Relaxed crystal structures

Cu2CoSnS4 (I-42m), relaxed in r2SCAN:
{"group": "I-42m", "cell": {"a": 5.381, "c": 10.713}, "sites": [["Cu", "4d", 0, 0.5, 0.25], ["Co", "2a", 0, 0, 0], ["Sn", "2b", 0, 0, 0.5], ["S", "8i", 0.237, 0.237, 0.1315]]}

Cu2CoMnS4 (I-42m), relaxed in r2SCAN:
{"group": "I-42m", "cell": {"a": 5.253, "c": 10.436}, "sites": [["Cu", "4d", 0, 0.5, 0.25], ["Co", "2a", 0, 0, 0], ["Mn", "2b", 0, 0, 0.5], ["S", "8i", 0.2441, 0.2441, 0.1242]]}

Cu3MnFeS4 (I-42m), relaxed in r2SCAN:
{"group": "I-42m", "cell": {"a": 5.374, "c": 21.527}, "sites": [["Cu", "4c", 0, 0.5, 0], ["Cu", "4d", 0, 0.5, 0.25], ["Cu", "4e", 0, 0, 0.25], ["Fe", "4e", 0, 0, 0.119], ["Mn", "4e", 0, 0, 0.3834], ["S", "8i", 0.2416, 0.2416, 0.0598], ["S", "8i", 0.2465, 0.2465, 0.8153]]}

Cu3MnFeS4 (I-42m), relaxed in r2SCAN:
{"group": "I-42m", "cell": {"a": 5.395, "c": 21.545}, "sites": [["Cu", "2a", 0, 0, 0], ["Cu", "2b", 0, 0, 0.5], ["Cu", "4c", 0, 0.5, 0], ["Cu", "4e", 0, 0, 0.3712], ["Fe", "4e", 0, 0, 0.1257], ["Mn", "4d", 0, 0.5, 0.25], ["S", "8i", 0.2485, 0.2485, 0.0648], ["S", "8i", 0.2466, 0.2466, 0.8158]]}

Cu2MnFeS4 (I-42m), relaxed in r2SCAN:
{"group": "I-42m", "cell": {"a": 5.306, "c": 10.494}, "sites": [["Cu", "4d", 0, 0.5, 0.25], ["Fe", "2a", 0, 0, 0], ["Mn", "2b", 0, 0, 0.5], ["S", "8i", 0.2465, 0.2465, 0.1257]]}

Cu2CoMnS4 (I-42m), relaxed in r2SCAN:
{"group": "I-42m", "cell": {"a": 5.226, "c": 21.217}, "sites": [["Co", "4c", 0, 0.5, 0], ["Cu", "4d", 0, 0.5, 0.25], ["Mn", "4e", 0, 0, 0.1264], ["Cu", "4e", 0, 0, 0.3744], ["S", "8i", 0.2547, 0.2547, 0.0602], ["S", "8i", 0.253, 0.253, 0.8114]]}

Cu5Co3Mn2S8 (I-42m), relaxed in r2SCAN:
{"group": "I-42m", "cell": {"a": 5.336, "c": 21.642}, "sites": [["Co", "2a", 0, 0, 0], ["Cu", "2b", 0, 0, 0.5], ["Cu", "4c", 0, 0.5, 0], ["Cu", "4d", 0, 0.5, 0.25], ["Mn", "4e", 0, 0, 0.1368], ["Co", "4e", 0, 0, 0.3701], ["S", "8i", 0.2483, 0.2483, 0.0646], ["S", "8i", 0.2639, 0.2639, 0.8101]]}

Cu2MnFeS4 (I-42m), relaxed in r2SCAN:
{"group": "I-42m", "cell": {"a": 5.302, "c": 21.124}, "sites": [["Mn", "4c", 0, 0.5, 0], ["Cu", "4d", 0, 0.5, 0.25], ["Fe", "4e", 0, 0, 0.1297], ["Cu", "4e", 0, 0, 0.3689], ["S", "8i", 0.2487, 0.2487, 0.0686], ["S", "8i", 0.2473, 0.2473, 0.8099]]}

Cu2CoMnS4 (I-42m), relaxed in r2SCAN:
{"group": "I-42m", "cell": {"a": 5.422, "c": 10.276}, "sites": [["Cu", "4c", 0, 0.5, 0], ["Co", "2a", 0, 0, 0], ["Mn", "2b", 0, 0, 0.5], ["S", "8i", 0.2448, 0.2448, 0.123]]}

Cu3MnFeS4 (I-42m), relaxed in r2SCAN:
{"group": "I-42m", "cell": {"a": 5.359, "c": 21.855}, "sites": [["Fe", "4c", 0, 0.5, 0], ["Cu", "4d", 0, 0.5, 0.25], ["Cu", "4e", 0, 0, 0.2512], ["Mn", "4e", 0, 0, 0.1209], ["Cu", "4e", 0, 0, 0.3801], ["S", "8i", 0.2561, 0.2561, 0.0589], ["S", "8i", 0.2512, 0.2512, 0.8144]]}

Cu2MnFeS4 (I-42m), relaxed in r2SCAN:
{"group": "I-42m", "cell": {"a": 5.405, "c": 20.826}, "sites": [["Mn", "4c", 0, 0.5, 0], ["Cu", "4d", 0, 0.5, 0.25], ["Cu", "4e", 0, 0, 0.2555], ["Fe", "4e", 0, 0, 0.1193], ["S", "8i", 0.2504, 0.2504, 0.0662], ["S", "8i", 0.2388, 0.2388, 0.8129]]}

Cu2FeRuS4 (I-42m), relaxed in r2SCAN:
{"group": "I-42m", "cell": {"a": 5.255, "c": 10.307}, "sites": [["Cu", "4d", 0, 0.5, 0.25], ["Fe", "2a", 0, 0, 0], ["Ru", "2b", 0, 0, 0.5], ["S", "8i", 0.2502, 0.2502, 0.1238]]}
